Relaxed structures from a DFT study of cyclo[CH2CH2CH2CH2CH2CH] adsorbed on Rh(111)

They can include metastable forms and reference structures, such as a clean host or a free molecule. Learned potentials proposed many of the starting structures, and made any amorphous part.

A slab (C6H11Rh64), relaxed in rev-vdW-DF2 with the first 32 atoms held:
81
Lattice="10.7803 0 0 -5.3901 9.336 0 0 0 25" pbc="T T F"
Rh 0 1.556 6
Rh 2.695 1.556 6
Rh 5.39 1.556 6
Rh 8.085 1.556 6
Rh -1.347 3.89 6
Rh 1.347 3.89 6
Rh 4.043 3.89 6
Rh 6.738 3.89 6
Rh -2.695 6.224 6
Rh 0 6.224 6
Rh 2.695 6.224 6
Rh 5.39 6.224 6
Rh -4.043 8.558 6
Rh -1.348 8.558 6
Rh 1.348 8.558 6
Rh 4.043 8.558 6
Rh 1.347 0.778 8.2
Rh 4.043 0.778 8.2
Rh 6.738 0.778 8.2
Rh 9.433 0.778 8.2
Rh 0 3.112 8.2
Rh 2.695 3.112 8.2
Rh 5.39 3.112 8.2
Rh 8.085 3.112 8.2
Rh -1.347 5.446 8.2
Rh 1.347 5.446 8.2
Rh 4.043 5.446 8.2
Rh 6.738 5.446 8.2
Rh -2.695 7.78 8.2
Rh 0 7.78 8.2
Rh 2.695 7.78 8.2
Rh 5.39 7.78 8.2
Rh 0 0.007 10.367
Rh 2.692 0.017 10.378
Rh 5.383 0.004 10.36
Rh 8.081 0.004 10.363
Rh -1.346 2.337 10.368
Rh 1.353 2.331 10.387
Rh 4.027 2.329 10.377
Rh 6.727 2.338 10.363
Rh -0.001 4.665 10.368
Rh 2.69 4.665 10.366
Rh 5.38 4.666 10.369
Rh 8.08 4.671 10.361
Rh -4.046 7.012 10.369
Rh -1.356 7.009 10.363
Rh 1.342 7.004 10.363
Rh 4.038 7.005 10.362
Rh -0.025 1.56 12.539
Rh 5.396 1.556 12.523
Rh 8.072 1.561 12.529
Rh -1.368 3.903 12.527
Rh 1.333 3.911 12.539
Rh 4.042 3.897 12.533
Rh 6.734 3.896 12.531
Rh -2.702 6.225 12.531
Rh -0.011 6.234 12.529
Rh 2.691 6.238 12.525
Rh 5.385 6.228 12.535
Rh -4.049 8.556 12.533
Rh -1.345 8.553 12.524
Rh 1.343 8.561 12.528
Rh 4.029 8.555 12.526
Rh 2.691 1.558 12.678
H -0.01 1.627 14.628
H 1.331 3.907 14.621
C 2.858 1.47 14.795
H 3.809 0.909 14.858
H 3.778 3.45 14.907
H -3.817 9.042 14.929
C 1.752 0.662 15.469
C 3.032 2.834 15.457
C 0.447 1.43 15.641
C 1.73 3.604 15.633
H -0.303 0.818 16.167
H 1.905 4.559 16.154
C 0.651 2.777 16.329
H -0.297 3.338 16.366
H 2.117 0.363 16.476
H 3.48 2.668 16.461
H 0.958 2.6 17.377

A slab (C6H11Rh64), relaxed in rev-vdW-DF2 with the first 32 atoms held:
81
Lattice="10.7803 0 0 -5.3901 9.336 0 0 0 25" pbc="T T F"
Rh 0 1.556 6
Rh 2.695 1.556 6
Rh 5.39 1.556 6
Rh 8.085 1.556 6
Rh -1.347 3.89 6
Rh 1.347 3.89 6
Rh 4.043 3.89 6
Rh 6.738 3.89 6
Rh -2.695 6.224 6
Rh 0 6.224 6
Rh 2.695 6.224 6
Rh 5.39 6.224 6
Rh -4.043 8.558 6
Rh -1.348 8.558 6
Rh 1.348 8.558 6
Rh 4.043 8.558 6
Rh 1.347 0.778 8.2
Rh 4.043 0.778 8.2
Rh 6.738 0.778 8.2
Rh 9.433 0.778 8.2
Rh 0 3.112 8.2
Rh 2.695 3.112 8.2
Rh 5.39 3.112 8.2
Rh 8.085 3.112 8.2
Rh -1.347 5.446 8.2
Rh 1.347 5.446 8.2
Rh 4.043 5.446 8.2
Rh 6.738 5.446 8.2
Rh -2.695 7.78 8.2
Rh 0 7.78 8.2
Rh 2.695 7.78 8.2
Rh 5.39 7.78 8.2
Rh -0.005 0.014 10.373
Rh 2.687 0.005 10.363
Rh 5.385 0.006 10.364
Rh 8.085 0.006 10.364
Rh -1.344 2.333 10.374
Rh 1.329 2.329 10.378
Rh 4.027 2.336 10.376
Rh 6.738 2.338 10.367
Rh -0.003 4.667 10.363
Rh 2.683 4.665 10.375
Rh 5.385 4.672 10.363
Rh 8.085 4.665 10.367
Rh -1.353 7.006 10.362
Rh 1.344 7.006 10.364
Rh 4.04 7.011 10.365
Rh 6.73 7.013 10.367
Rh 2.712 1.562 12.541
Rh 5.394 1.563 12.533
Rh 8.076 1.558 12.53
Rh -1.367 3.903 12.525
Rh 1.351 3.914 12.539
Rh 4.049 3.904 12.532
Rh 6.728 3.898 12.533
Rh -2.703 6.229 12.531
Rh -0.008 6.241 12.523
Rh 2.696 6.237 12.534
Rh 5.384 6.228 12.532
Rh -4.049 8.55 12.526
Rh -1.344 8.556 12.523
Rh 1.342 8.563 12.53
Rh 4.03 8.567 12.529
Rh 0.007 1.567 12.662
H 2.388 1.39 14.711
C 0.231 1.697 14.75
H 1.048 3.717 14.716
H -0.727 3.643 14.944
H -3.957 9.226 14.933
H 10.102 1.173 15.099
C 1.475 0.961 15.216
C 0.221 3.14 15.223
C 1.713 1.091 16.733
H 2.609 3.058 16.679
C 0.459 3.272 16.74
H 2.651 0.581 17
H 0.49 4.339 17.012
C 1.745 2.56 17.155
H 0.897 0.568 17.263
H -0.402 2.828 17.27
H 1.892 2.641 18.244

A slab (C6H11Rh64), relaxed in rev-vdW-DF2 with the first 32 atoms held:
81
Lattice="10.7803 0 0 -5.3901 9.336 0 0 0 25" pbc="T T F"
Rh 0 1.556 6
Rh 2.695 1.556 6
Rh 5.39 1.556 6
Rh 8.085 1.556 6
Rh -1.347 3.89 6
Rh 1.347 3.89 6
Rh 4.043 3.89 6
Rh 6.738 3.89 6
Rh -2.695 6.224 6
Rh 0 6.224 6
Rh 2.695 6.224 6
Rh 5.39 6.224 6
Rh -4.043 8.558 6
Rh -1.348 8.558 6
Rh 1.348 8.558 6
Rh 4.043 8.558 6
Rh 1.347 0.778 8.2
Rh 4.043 0.778 8.2
Rh 6.738 0.778 8.2
Rh 9.433 0.778 8.2
Rh 0 3.112 8.2
Rh 2.695 3.112 8.2
Rh 5.39 3.112 8.2
Rh 8.085 3.112 8.2
Rh -1.347 5.446 8.2
Rh 1.347 5.446 8.2
Rh 4.043 5.446 8.2
Rh 6.738 5.446 8.2
Rh -2.695 7.78 8.2
Rh 0 7.78 8.2
Rh 2.695 7.78 8.2
Rh 5.39 7.78 8.2
Rh 0.001 -0.001 10.37
Rh 1.347 2.329 10.361
Rh 4.04 2.335 10.359
Rh 6.732 2.333 10.367
Rh 9.43 2.332 10.36
Rh -2.697 4.675 10.366
Rh -0.005 4.678 10.368
Rh 2.69 4.673 10.364
Rh 5.388 4.672 10.364
Rh -4.043 7.005 10.365
Rh -1.352 7.014 10.371
Rh 1.342 7.008 10.367
Rh 4.037 7.006 10.365
Rh -2.689 9.334 10.372
Rh -0.017 9.333 10.373
Rh 2.677 9.328 10.394
Rh 0.001 1.556 12.532
Rh 2.689 1.562 12.522
Rh 5.381 1.607 12.523
Rh 8.096 1.571 12.529
Rh -1.352 3.881 12.526
Rh 1.349 3.879 12.527
Rh 4.035 3.903 12.528
Rh 6.739 3.9 12.534
Rh -2.715 6.225 12.533
Rh -0.004 6.182 12.524
Rh 2.705 6.22 12.527
Rh 5.383 6.231 12.531
Rh -4.026 8.56 12.533
Rh 4.053 8.561 12.536
Rh 1.348 8.585 12.579
Rh -1.31 8.558 12.654
H 0.899 8.597 14.384
C -0.259 8.465 14.497
H -0.136 6.248 14.603
H 4.84 1.267 14.892
H -2.545 6.855 14.91
H 2.593 0.196 15.094
C -0.427 7.136 15.233
C 4.728 0.293 15.412
C -1.843 6.941 15.771
C 3.302 0.127 15.944
H 0.301 7.104 16.072
H 5.435 0.322 16.267
H -1.909 5.989 16.322
H 3.061 0.958 16.626
C -2.269 8.118 16.653
H -3.319 7.992 16.965
H -1.662 8.11 17.577

A slab (C6H11Rh64), relaxed in rev-vdW-DF2 with the first 32 atoms held:
81
Lattice="10.7803 0 0 -5.3901 9.336 0 0 0 25" pbc="T T F"
Rh 0 1.556 6
Rh 2.695 1.556 6
Rh 5.39 1.556 6
Rh 8.085 1.556 6
Rh -1.347 3.89 6
Rh 1.347 3.89 6
Rh 4.043 3.89 6
Rh 6.738 3.89 6
Rh -2.695 6.224 6
Rh 0 6.224 6
Rh 2.695 6.224 6
Rh 5.39 6.224 6
Rh -4.043 8.558 6
Rh -1.348 8.558 6
Rh 1.348 8.558 6
Rh 4.043 8.558 6
Rh 1.347 0.778 8.2
Rh 4.043 0.778 8.2
Rh 6.738 0.778 8.2
Rh 9.433 0.778 8.2
Rh 0 3.112 8.2
Rh 2.695 3.112 8.2
Rh 5.39 3.112 8.2
Rh 8.085 3.112 8.2
Rh -1.347 5.446 8.2
Rh 1.347 5.446 8.2
Rh 4.043 5.446 8.2
Rh 6.738 5.446 8.2
Rh -2.695 7.78 8.2
Rh 0 7.78 8.2
Rh 2.695 7.78 8.2
Rh 5.39 7.78 8.2
Rh -0.001 0.005 10.367
Rh 2.691 0.016 10.379
Rh 5.381 0.006 10.363
Rh 8.08 0.005 10.363
Rh -1.343 2.336 10.37
Rh 1.352 2.332 10.38
Rh 4.025 2.329 10.38
Rh 6.728 2.338 10.363
Rh -2.698 4.672 10.36
Rh 0.001 4.666 10.37
Rh 2.691 4.666 10.363
Rh 5.383 4.668 10.363
Rh -4.044 7.013 10.37
Rh -1.355 7.013 10.369
Rh 1.341 7.005 10.365
Rh 4.038 7.005 10.363
Rh -0.022 1.563 12.54
Rh 5.399 1.561 12.524
Rh 8.072 1.562 12.529
Rh -1.363 3.903 12.529
Rh 1.341 3.903 12.534
Rh 4.041 3.906 12.522
Rh 6.734 3.897 12.529
Rh -2.699 6.22 12.527
Rh -0.007 6.23 12.533
Rh 2.689 6.232 12.529
Rh 5.383 6.225 12.532
Rh -4.056 8.553 12.537
Rh -1.346 8.561 12.535
Rh 1.344 8.561 12.53
Rh 4.025 8.556 12.524
Rh 2.694 1.563 12.676
H 0.006 1.535 14.63
H -4.053 8.587 14.632
C 2.877 1.679 14.79
H 3.832 2.236 14.85
H 1.6 3.449 14.913
H -1.603 9.031 14.914
C 3.045 0.318 15.46
C 1.775 2.496 15.459
C 0.467 1.736 15.64
C -3.652 8.891 15.641
H -0.278 2.355 16.164
H -3.48 7.938 16.167
C 0.667 0.392 16.336
H 5.106 9.173 16.38
H 3.493 0.488 16.463
H 2.143 2.803 16.462
H 0.978 0.575 17.382
